Relaxed point defects in AlSbTeCd (Pmn21)

Each is one defect in a periodic cell, named by the atoms that it adds and removes. Nearby atoms may have rearranged, and its site needn't be the most stable one. Unless it was free, the lattice is the bulk crystal's, which may come from another functional.

Sb in place of one Te atom (Al24Cd24Sb25Te23, charge -1), relaxed in r2SCAN+rVV10:
96
Lattice="0 8.9712 -12.7083 0 -8.9712 -12.7083 -13.2854 8.9712 0" pbc="T T T"
Sb -2.227 1.02 -24.012
Te -6.651 5.642 -23.676
Cd -6.648 3.145 -22.266
Al -11.083 7.939 -22.326
Cd -2.116 3.142 -22.213
Sb -0.001 -1 -20.823
Sb -8.863 7.969 -20.834
Te -8.872 3.315 -20.505
Te -4.441 3.313 -20.521
Sb -0.004 3.33 -20.503
Al -0.001 1.099 -19.17
Cd 0 -3.155 -19.105
Al -4.421 1.053 -19.144
Cd -8.861 5.815 -19.1
Cd -4.411 5.791 -19.101
Al -8.866 10.025 -19.143
Sb -6.644 0.999 -17.664
Sb -2.21 0.987 -17.656
Sb -11.077 9.955 -17.655
Te -2.212 -3.328 -17.324
Te -11.073 5.642 -17.324
Te -6.642 5.643 -17.337
Te -2.204 5.655 -17.327
Al -6.642 -1.052 -15.975
Al -2.221 -1.047 -15.963
Al -11.065 7.921 -15.963
Al -6.641 7.919 -15.976
Al -2.217 7.913 -15.968
Cd -11.072 3.146 -15.919
Cd -6.642 3.151 -15.923
Cd -2.216 3.154 -15.939
Cd -11.067 12.122 -15.939
Sb -8.851 -1.009 -14.483
Sb -4.437 -1.013 -14.477
Sb 0 -1.018 -14.478
Sb -8.848 7.959 -14.48
Sb -4.434 7.961 -14.483
Te -8.852 3.316 -14.151
Te -4.427 3.316 -14.15
Te -13.284 12.287 -14.159
Te 0 -5.659 -14.15
Te -8.858 12.288 -14.149
Al 0 -7.935 -12.775
Al -8.858 1.035 -12.791
Al -4.426 1.039 -12.789
Al 0.001 1.041 -12.796
Al -8.859 10.01 -12.791
Al -4.428 10.004 -12.791
Cd -4.43 -3.159 -12.736
Cd -0.001 -3.163 -12.726
Cd -8.856 5.814 -12.737
Cd -4.427 5.812 -12.741
Cd -0.001 5.811 -12.749
Cd -8.86 14.785 -12.74
Sb -11.058 1.02 -11.304
Sb -6.64 1 -11.303
Sb -2.211 0.998 -11.301
Sb -11.073 9.971 -11.301
Sb -6.647 9.97 -11.304
Te -2.228 -3.335 -10.98
Te -11.058 5.635 -10.98
Te -6.636 5.642 -10.968
Te -2.212 5.651 -10.976
Te -11.075 14.624 -10.974
Al -2.202 -1.063 -9.618
Al -6.644 -1.05 -9.609
Cd -6.642 3.146 -9.555
Cd -2.209 3.154 -9.57
Al -11.084 7.909 -9.62
Al -6.642 7.921 -9.609
Al -2.203 7.937 -9.619
Cd -11.08 12.127 -9.569
Cd -11.178 3.142 -9.505
Sb -4.424 -1.018 -8.128
Sb 0.001 -1.023 -8.112
Sb -8.863 7.954 -8.128
Sb -4.424 7.968 -8.127
Te -8.852 3.313 -7.813
Te -4.416 3.316 -7.795
Te -0.003 3.318 -7.792
Cd -13.282 5.711 -6.451
Al -4.426 1.035 -6.441
Al -0.001 1.033 -6.449
Cd -8.872 5.791 -6.393
Cd -4.424 5.815 -6.39
Al -8.862 10.006 -6.44
Sb -6.643 0.999 -4.956
Sb -2.213 0.995 -4.95
Sb -11.075 9.965 -4.949
Te -6.643 5.643 -4.627
Te -11.079 5.654 -4.617
Al -11.068 7.912 -3.258
Cd -6.644 3.15 -3.215
Cd -2.214 3.147 -3.211
Sb 0 -1.002 -1.772
Te -4.434 3.314 -1.443

Cd in place of one Al atom (Al23Cd25Sb24Te24, charge -1), relaxed in r2SCAN+rVV10:
96
Lattice="0 8.9712 -12.7083 0 -8.9712 -12.7083 -13.2854 8.9712 0" pbc="T T T"
Sb -2.307 1.022 -23.977
Te -6.639 5.662 -23.7
Cd -6.645 3.161 -22.295
Cd -2.251 3.157 -22.271
Al -11.034 7.959 -22.327
Sb -13.283 7.991 -20.871
Sb -8.828 7.966 -20.832
Te -8.857 3.332 -20.518
Te -4.463 3.335 -20.497
Te -13.283 12.304 -20.538
Al -4.437 1.052 -19.155
Al -13.284 10.03 -19.173
Al -8.844 10.023 -19.154
Cd -13.284 5.849 -19.121
Cd -8.828 5.823 -19.101
Cd -4.458 5.831 -19.12
Sb -6.646 1.012 -17.664
Sb -2.213 1.022 -17.68
Sb -11.069 9.991 -17.68
Te -2.226 -3.295 -17.367
Te -2.241 5.64 -17.385
Te -11.057 5.674 -17.367
Te -6.637 5.657 -17.313
Al -6.648 -1.032 -15.965
Al -2.214 -1.03 -15.993
Al -11.069 7.939 -15.994
Al -6.633 7.939 -15.965
Al -2.204 7.904 -16.005
Cd -11.094 3.186 -15.931
Cd -6.647 3.158 -15.917
Cd -2.211 3.172 -15.939
Cd -11.07 12.142 -15.938
Sb -8.868 -0.983 -14.493
Sb -4.42 -0.997 -14.491
Sb 0.001 -0.967 -14.508
Sb -8.861 7.975 -14.493
Sb -4.413 7.987 -14.492
Te -8.859 3.322 -14.163
Te -4.419 3.336 -14.161
Te -13.284 3.465 -14.232
Te -13.283 12.305 -14.168
Te -8.861 12.309 -14.162
Cd 0.001 -7.934 -12.797
Cd -4.416 -3.161 -12.759
Cd 0 -3.119 -12.775
Al -8.826 1.054 -12.776
Al -4.395 1.056 -12.806
Cd -8.867 5.813 -12.76
Cd -4.417 5.84 -12.755
Cd 0.001 5.843 -12.781
Al -13.283 10.036 -12.817
Al -8.885 10.028 -12.808
Al -4.455 10.026 -12.777
Cd -8.865 14.813 -12.755
Sb -10.976 1.022 -11.269
Sb -6.597 1.014 -11.326
Sb -2.195 1.019 -11.309
Sb -11.086 9.991 -11.311
Sb -6.684 9.985 -11.326
Te -2.206 -3.312 -10.984
Te -11.077 5.661 -10.985
Te -6.644 5.662 -10.993
Te -2.207 5.676 -10.986
Te -11.076 14.648 -10.986
Al -6.633 -1.031 -9.633
Al -2.208 -1.04 -9.628
Cd -11.03 3.158 -9.563
Cd -6.637 3.162 -9.587
Cd -2.21 3.185 -9.584
Al -11.074 7.933 -9.628
Al -6.651 7.94 -9.634
Al -2.247 7.958 -9.618
Cd -11.072 12.156 -9.585
Sb -4.424 -0.988 -8.143
Sb -13.284 7.978 -8.133
Sb -8.858 7.983 -8.142
Sb -4.454 7.966 -8.126
Te -8.818 3.335 -7.788
Te -4.425 3.335 -7.809
Te -13.283 12.309 -7.806
Cd 0.001 -3.155 -6.405
Al -4.42 1.059 -6.449
Cd -8.826 5.831 -6.411
Cd -4.455 5.826 -6.392
Al -13.284 10.03 -6.442
Al -8.862 10.028 -6.446
Sb -6.634 1.013 -4.955
Sb -2.214 1.017 -4.955
Sb -11.068 9.99 -4.954
Te -11.043 5.638 -4.676
Te -6.646 5.657 -4.605
Al -11.079 7.904 -3.298
Cd -6.634 3.159 -3.209
Cd -2.185 3.186 -3.226
Sb -13.284 7.905 -1.87
Te -4.421 3.321 -1.456

One Cd vacancy (Al24Cd23Sb24Te24, charge -2), relaxed in r2SCAN+rVV10:
95
Lattice="0 8.9712 -12.7083 0 -8.9712 -12.7083 -13.2854 8.9712 0" pbc="T T T"
Sb -2.205 1.048 -23.988
Te -6.64 5.659 -23.687
Cd -6.627 3.16 -22.268
Al -11.075 7.944 -22.324
Cd -2.076 3.179 -22.188
Sb 0.001 -0.983 -20.822
Sb -8.849 7.982 -20.837
Te -8.86 3.32 -20.511
Te -4.413 3.343 -20.515
Te -13.284 12.501 -20.341
Al 0 1.156 -19.222
Cd 0.001 -3.171 -19.12
Al -4.416 1.07 -19.147
Cd -8.835 5.82 -19.101
Al -8.868 10.041 -19.145
Cd -4.287 5.833 -19.035
Sb -6.646 1.012 -17.667
Sb -2.197 1.056 -17.665
Sb -11.088 10.026 -17.666
Te -1.964 5.703 -17.495
Te -2.219 -3.307 -17.337
Te -11.066 5.663 -17.336
Te -6.605 5.664 -17.347
Al -6.651 -1.039 -15.968
Al -2.206 -1.008 -15.995
Cd -11.077 3.137 -15.953
Cd -2.219 3.324 -16.026
Al -2.206 7.842 -16.022
Al -6.631 7.933 -15.969
Al -11.078 7.963 -15.996
Cd -11.066 12.294 -16.027
Cd -6.634 3.17 -15.928
Sb -8.876 -1 -14.489
Sb -4.421 -0.995 -14.493
Sb 0.001 -0.992 -14.485
Sb -8.861 7.977 -14.495
Sb -4.407 7.971 -14.488
Te 0.001 -5.645 -14.161
Te -8.861 3.329 -14.166
Te -4.406 3.327 -14.17
Te 0.001 3.336 -14.196
Te -8.879 12.298 -14.171
Al 0.001 -7.933 -12.796
Al -8.871 1.051 -12.792
Al -4.41 1.057 -12.795
Al 0.001 1.084 -12.812
Cd -4.43 5.817 -12.751
Al -8.875 10.028 -12.796
Al -4.413 10.021 -12.79
Cd -13.284 14.785 -12.767
Cd -8.854 14.787 -12.752
Cd -4.403 -3.147 -12.741
Cd 0 -3.148 -12.739
Cd -8.881 5.826 -12.741
Sb -11.079 1.049 -11.281
Sb -6.639 1.012 -11.314
Sb -2.2 0.995 -11.298
Sb -11.084 9.966 -11.299
Sb -6.646 9.983 -11.315
Te -2.211 -3.311 -10.968
Te -11.073 5.663 -10.968
Te -6.644 5.66 -10.978
Te -2.211 5.661 -10.977
Te -11.072 14.633 -10.976
Al -6.616 -1.034 -9.605
Al -2.091 -1.033 -9.551
Cd -6.658 3.16 -9.559
Cd -2.199 3.158 -9.572
Al -11.193 7.94 -9.55
Al -6.669 7.938 -9.605
Al -2.208 7.943 -9.616
Cd -11.087 12.129 -9.572
Cd -11.206 3.181 -9.48
Sb -4.391 -1.019 -8.14
Sb -8.892 7.955 -8.139
Sb -4.434 7.979 -8.13
Sb 0 -1.335 -7.946
Te -8.872 3.341 -7.805
Te -4.425 3.319 -7.8
Te -0.001 3.276 -7.781
Al 0 0.899 -6.528
Al -4.41 1.025 -6.444
Cd -4.449 5.82 -6.394
Al -8.875 9.998 -6.443
Cd -8.993 5.834 -6.327
Sb -6.637 1.012 -4.958
Sb -2.192 0.978 -4.964
Sb -11.093 9.948 -4.962
Te -11.316 5.702 -4.787
Te -6.678 5.663 -4.639
Al -11.077 7.84 -3.313
Cd -2.207 3.138 -3.244
Cd -6.65 3.17 -3.218
Sb 0.001 -1 -1.789
Te -4.424 3.327 -1.456
